Relaxed structures from a DFT study of the reaction HfCl3* → HfCl2* + Cl* (further dissociation; following HfCl4 → HfCl3* + Cl*; the grafted Hf is bonded to three O of the surface) on bare amorphous InGaZnO4

They can include metastable forms, forms that only their symmetry keeps from distorting, and reference structures, such as a clean host or a free molecule. Many lattices were held, and may come from another functional. Learned potentials proposed many of the starting structures, and made any amorphous part.

A slab (4 Cl, 12 Ga, 6 H, 1 Hf, 12 In, 51 O and 12 Zn atoms), relaxed in r2SCAN+rVV10 with the first 49 atoms held:
98
Lattice="10.829 0 0 0.3179 10.7511 0 0 0 27.5" pbc="T T F"
H 6.159 1.301 6.038
H 9.985 6.903 6
O 6.706 1.677 6.732
H 1.832 8.44 6.737
O 10.09 6.826 6.95
O 8.868 9.608 7.05
H 6.772 5.285 7.134
O 2.513 8.651 7.381
H 3.297 10.146 7.561
Zn 3.717 7.121 7.902
Zn 6.086 3.032 8.03
O 6.423 4.947 7.963
O 2.601 5.678 8.016
In 7.698 0.346 8.124
Zn 0.766 6.134 8.088
Ga 9.493 8.29 8.071
O 3.888 10.652 8.162
O 5.386 7.717 8.442
O 4.489 2.702 9.114
O 0.259 7.92 9.051
O 1.716 3.176 9.243
Zn 1.709 9.127 9.236
Ga 4.83 9.322 9.173
O 7.258 2.042 9.269
In 2.622 1.39 9.402
H 9.552 5.044 9.396
O 10.501 5.272 9.447
O 8.415 7.617 9.45
O 6.345 10.305 9.376
In 3.377 4.463 9.578
In 6.727 6.307 9.645
O 9.246 10.39 9.787
O 0.994 0.127 9.881
O 3.435 8.628 10.243
In 5.629 1.426 10.6
O 8.09 4.944 10.619
O 4.987 5.459 10.582
Ga 10.218 0.599 10.681
O 9.913 2.411 10.734
Zn 8.079 2.971 10.749
In 10.23 7.105 10.838
In 7.68 9.351 10.783
In 0.573 3.853 10.89
O 3.678 0.929 11.12
O 2.184 5.177 11.183
Zn 4.381 7.154 11.381
O 6.286 7.765 11.385
O 6.467 2.804 11.964
Zn 2.419 8.978 11.968
O 0.605 8.431 11.891
O 6.544 0.062 12.013
O 10.45 5.503 12.204
Zn 5.703 4.56 12.314
O 8.802 8.246 12.254
Ga 8.707 5.001 12.428
O 9.899 0.224 12.49
O 1.397 2.487 12.481
Ga 2.815 1.267 12.756
O 3.296 7.454 12.905
Ga 10.245 9.203 13.069
In 2.41 5.553 13.204
O 7.173 5.649 13.194
Ga 7.116 7.505 13.175
O 8.967 3.389 13.324
O 2.542 10.368 13.336
In 10.481 1.92 13.541
In 6.25 1.24 13.635
O 4.243 4.616 13.568
O 4.2 1.746 13.861
O 5.763 8.38 14.26
Zn 3.883 8.664 14.375
Ga 4.533 3.316 14.839
O 8.2 7.805 14.758
O 10.67 9.312 14.841
O 6.396 3.008 14.864
Ga 8.135 3.353 15.007
O 1.791 5.678 15.13
Zn 1.589 10.423 15.221
O 0.825 1.653 15.28
O 9.011 1.657 15.347
O 6.477 0.135 15.359
Ga 6.992 9.077 15.466
O 2.655 8.929 15.754
Ga 9.549 8.313 15.963
O 9.341 4.094 16.13
Zn 1.628 7.414 16.099
O 3.895 3.323 16.497
Zn 7.907 0.501 16.636
O 10.601 6.984 16.63
Hf 10.453 2.284 16.746
In 2.424 4.578 16.805
O 8.273 9.304 16.88
Ga 10.065 5.346 17.305
O 0.564 3.942 17.498
Cl 0.347 0.186 17.808
Cl 2.682 6.552 18.161
Cl 8.374 1.944 18.296
Cl 8.858 5.675 19.024
